Relaxed surfaces of Cu4In3AlSe8 (P1)

Miller indices refer to the conventional cell with roughly a = 5.8 Å, b = 7.1 Å, c = 10.9 Å, alpha = 89.8°, beta = 74.5°, gamma = 65.8°. A slab's termination, or an adsorbate's site, needn't be the most stable one. Unless it was free, the lattice is the bulk crystal's, which may come from another functional.

A (001) slab (1 Al, 4 Cu, 3 In and 8 Se atoms), relaxed in r2SCAN with the first 6 atoms held:
16
Lattice="5.7813 0 0 -2.8904 6.4553 0 0 0 24.0636" pbc="T T F"
Se 1.28 3.255 10.443
In 2.878 5.172 11.154
Se 4.33 0.742 11.899
Cu 0.016 2.636 12.449
Se -1.395 4.517 13.181
Cu 0.014 6.454 13.741
Se 4.109 2.035 7.481
Cu -0.066 0.648 8.213
Cu -0.382 3.404 8.819
Se -1.385 5.696 9.069
In 2.986 1.349 9.704
Se 1.621 2.018 14.149
Al 2.866 3.976 15.005
In -0.472 1.514 15.55
Se 1.313 5.68 15.663
Se 4.158 3.325 16.851

A (001) slab (1 Al, 4 Cu, 3 In and 8 Se atoms), relaxed in r2SCAN with the first 6 atoms held:
16
Lattice="5.7813 0 0 -2.8904 6.4553 0 0 0 24.1287" pbc="T T F"
Se 1.438 5.705 10.316
In 0.019 1.315 10.941
Se 4.258 3.313 11.615
Cu -0.012 5.147 12.229
Se 1.58 0.656 12.908
Cu 2.882 2.623 13.525
Se -1.761 4.583 7.63
Cu -0.022 3.276 8.235
Cu -0.349 5.952 8.854
Se 1.666 1.919 8.963
Al 2.96 3.889 9.624
Se 1.488 4.517 13.995
In -0.052 0.169 14.921
Se 4.002 1.966 15.578
In -0.47 4.132 15.587
Se -1.515 5.957 16.939

A (001) slab (2 Al, 8 Cu, 6 In and 16 Se atoms), relaxed in r2SCAN with the first 19 atoms held:
32
Lattice="5.7813 0 0 -2.8904 6.4553 0 0 0 34.4021" pbc="T T F"
In 2.878 5.172 11.154
Se 4.33 0.742 11.899
Cu 0.016 2.636 12.449
Se -1.395 4.517 13.181
Cu 0.014 6.454 13.741
Se 1.57 2.009 14.247
Al 2.904 3.887 14.979
Se 1.438 5.705 15.595
In 0.019 1.315 16.22
Se 4.258 3.313 16.894
Cu -0.012 5.147 17.508
Se 1.58 0.656 18.187
Cu 2.882 2.623 18.804
Se 1.413 4.474 19.396
In -0.008 0.026 20.149
Se 4.17 1.974 20.782
In -0.014 3.891 21.493
Se -1.452 5.916 22.238
Cu 2.905 1.355 22.787
Se 4.141 1.99 7.485
Cu -0.034 0.599 8.224
Cu -0.34 3.315 8.856
Se -1.359 5.633 9.077
In 3.002 1.298 9.695
Se 1.307 3.18 10.494
Se 1.533 3.25 23.495
Cu 3.011 5.118 24.136
Se 4.553 0.702 24.459
Al 0.027 2.657 25.319
In 2.478 0.191 25.88
Se -1.512 4.354 26.038
Se 1.317 2.003 27.167

A (001) slab (3 Al, 12 Cu, 9 In and 24 Se atoms), relaxed in r2SCAN+rVV10 with the first 20 atoms held:
48
Lattice="5.7213 0 0 -2.8605 6.4075 0 0 0 44.4851" pbc="T T F"
In 0.017 1.276 16.138
Se 4.207 3.275 16.837
Cu -0.013 5.072 17.409
Se 1.604 0.609 18.083
Cu 2.848 2.562 18.696
Se 1.394 4.382 19.241
In 2.85 6.392 20.03
Se 4.08 1.919 20.656
In -0.014 3.818 21.357
Se -1.435 5.846 22.136
Cu 2.873 1.301 22.646
Se 1.515 3.168 23.372
Cu 2.875 5.088 23.923
Se 4.417 0.657 24.39
Al 0.013 2.531 25.146
Se -1.477 4.327 25.756
In 0.015 6.38 26.377
Se 1.344 1.971 27.076
Cu 2.845 3.769 27.648
Se 1.602 5.713 28.322
Se 4.084 2.001 7.425
Cu -0.036 0.626 8.193
Cu -0.331 3.295 8.815
Se -1.333 5.607 9.031
In 2.992 1.314 9.657
Se 1.294 3.17 10.466
In 2.861 5.162 11.11
Se 4.278 0.754 11.882
Cu 0.02 2.587 12.426
Se -1.345 4.463 13.124
Cu 0.015 6.382 13.667
Se 1.567 1.953 14.162
Al 2.878 3.837 14.906
Se 1.385 5.632 15.509
Cu -0.003 1.252 28.938
Se 4.262 3.077 29.466
In -0.016 5.088 30.273
Se 1.219 0.617 30.902
In 2.877 2.497 31.589
Se 1.445 4.521 32.366
Cu -2.846 6.391 32.932
Se 4.389 1.887 33.613
Cu 0.155 3.728 34.257
Se -1.187 5.753 34.568
Al 2.894 1.3 35.444
In 2.454 5.248 35.973
Se 1.35 2.969 36.188
Se 4.201 0.665 37.28
